Relaxed crystal structures

SrIr2As2 (I4/mmm), relaxed in r2SCAN:
{"group": "I4/mmm", "cell": {"a": 4.055, "c": 12.28}, "sites": [["Sr", "2a", 0, 0, 0], ["Ir", "4d", 0, 0.5, 0.25], ["As", "4e", 0, 0, 0.3634]]}

SrIrPb3 (I4mm), relaxed in r2SCAN:
{"group": "I4mm", "cell": {"a": 5.031, "c": 11.322}, "sites": [["Sr", "2a", 0, 0, 0], ["Ir", "2a", 0, 0, 0.6566], ["Pb", "2a", 0, 0, 0.4273], ["Pb", "4b", 0, 0.5, 0.2494]]}

SrIrPb3 (Pm-3m), relaxed in r2SCAN:
{"group": "Pm-3m", "cell": {"a": 5.373}, "sites": [["Sr", "1a", 0, 0, 0], ["Ir", "1b", 0.5, 0.5, 0.5], ["Pb", "3c", 0, 0.5, 0.5]]}

Sr2IrPb6 (Fm-3m), relaxed in r2SCAN:
{"group": "Fm-3m", "cell": {"a": 10.318}, "sites": [["Sr", "8c", 0.25, 0.25, 0.25], ["Ir", "4a", 0, 0, 0], ["Pb", "24e", 0.2661, 0, 0]]}

Li6SrIr (R-3m), relaxed in r2SCAN:
{"group": "R-3m", "cell": {"a": 4.4, "c": 30.32}, "sites": [["Sr", "3b", 0, 0, 0.5], ["Ir", "3a", 0, 0, 0], ["Li", "6c", 0, 0, 0.3645], ["Li", "6c", 0, 0, 0.2868], ["Li", "6c", 0, 0, 0.0819]]}

Li6SrIr3 (P-62m), relaxed in r2SCAN:
{"group": "P-62m", "cell": {"a": 4.66, "c": 10.637}, "sites": [["Sr", "1b", 0, 0, 0.5], ["Ir", "1a", 0, 0, 0], ["Ir", "2c", "1/3", "2/3", 0], ["Li", "6i", 0.3395, 0, 0.1952]]}

Sr2Y5As4 (P-3m1), relaxed in r2SCAN:
{"group": "P-3m1", "cell": {"a": 4.117, "c": 23.535}, "sites": [["Y", "1a", 0, 0, 0], ["As", "2d", "1/3", "2/3", 0.0713], ["Y", "2d", "2/3", "1/3", 0.14], ["As", "2c", 0, 0, 0.2146], ["Y", "2d", "1/3", "2/3", 0.28], ["Sr", "2d", "2/3", "1/3", 0.4227]]}

SrY5As4 (R-3m), relaxed in r2SCAN:
{"group": "R-3m", "cell": {"a": 4.105, "c": 60.212}, "sites": [["Y", "3a", 0, 0, 0], ["As", "6c", 0, 0, 0.3054], ["Y", "6c", 0, 0, 0.3882], ["As", "6c", 0, 0, 0.0841], ["Y", "6c", 0, 0, 0.2236], ["Sr", "3b", 0, 0, 0.5]]}

SrY4As4 (I4/mmm), relaxed in r2SCAN:
{"group": "I4/mmm", "cell": {"a": 4.1, "c": 29.979}, "sites": [["Sr", "2a", 0, 0, 0], ["As", "4e", 0, 0, 0.1018], ["Y", "4e", 0, 0, 0.392], ["Y", "4e", 0, 0, 0.2017], ["As", "4e", 0, 0, 0.2984]]}

Sr2Y3As3 (I4/mmm), relaxed in r2SCAN:
{"group": "I4/mmm", "cell": {"a": 4.103, "c": 30.627}, "sites": [["Y", "2a", 0, 0, 0], ["As", "2b", 0, 0, 0.5], ["As", "4e", 0, 0, 0.0972], ["Y", "4e", 0, 0, 0.4082], ["Sr", "4e", 0, 0, 0.1969]]}

Sr2Y5As4 (P-3m1), relaxed in PBEsol:
{"group": "P-3m1", "cell": {"a": 4.061, "c": 23.195}, "sites": [["Y", "1a", 0, 0, 0], ["As", "2d", "1/3", "2/3", 0.0712], ["Y", "2d", "2/3", "1/3", 0.1395], ["As", "2c", 0, 0, 0.2143], ["Y", "2d", "1/3", "2/3", 0.2792], ["Sr", "2d", "2/3", "1/3", 0.4229]]}
